Relaxed surfaces of Sc2AsSe (R-3m)

Miller indices refer to the conventional cell with roughly a = 3.9 Å, c = 19.2 Å. A slab's termination, or an adsorbate's site, needn't be the most stable one. Unless it was free, the lattice is the bulk crystal's, which may come from another functional.

A (10-17) slab (14 As, 28 Sc and 14 Se atoms), relaxed in r2SCAN:
56
Lattice="7.7236 0 0 -1.9309 10.0619 0 0 0 29.6786" pbc="T T F"
Se -0.003 5.706 7.368
Sc 1.75 3.929 8.206
Sc 5.971 3.927 8.207
As 3.858 2.234 8.319
As 0.002 2.048 8.45
Sc 1.991 0.48 9.211
Sc 5.729 0.49 9.209
Se 1.947 8.581 9.47
Se 5.774 8.606 9.485
Sc -0.013 6.655 9.967
Sc 3.872 6.778 10.255
As 1.941 4.895 10.62
As 5.781 4.886 10.623
Sc 3.856 3.064 11.013
Sc 0.003 3.05 11.092
Se 1.941 1.16 11.747
Se 5.782 1.156 11.737
Sc 1.919 9.272 12.25
Sc 5.806 9.27 12.244
As -0.001 7.447 12.653
As 3.864 7.473 12.748
Sc 1.92 5.643 13.183
Sc 5.803 5.642 13.181
Se 0.003 3.735 13.796
Se 3.86 3.736 13.773
Sc 1.934 1.816 14.423
Sc 5.789 1.814 14.393
As 0.002 0.003 14.835
As 1.929 10.059 14.844
Sc -0.003 8.245 15.256
Sc 3.865 8.248 15.286
Se 1.928 6.327 15.883
Se 5.795 6.326 15.905
Sc 0.011 4.418 16.495
Sc 3.851 4.42 16.498
As 5.791 2.588 16.93
As 1.932 2.615 17.025
Sc 0.012 0.79 17.429
Sc 3.848 0.792 17.434
Se -0.01 8.902 17.932
Se 3.872 8.906 17.942
Sc 1.928 7.012 18.586
Sc 5.798 6.998 18.665
As -0.01 5.167 19.059
As 3.874 5.176 19.056
Sc 5.782 3.284 19.424
Sc 1.944 3.407 19.711
Se -0.016 1.481 20.208
Se 3.88 1.456 20.194
Sc -0.06 9.582 20.468
Sc 3.925 9.572 20.47
As 1.929 8.014 21.229
As 5.796 7.828 21.359
Sc 0.181 6.133 21.473
Sc 3.683 6.135 21.472
Se 1.934 4.356 22.311
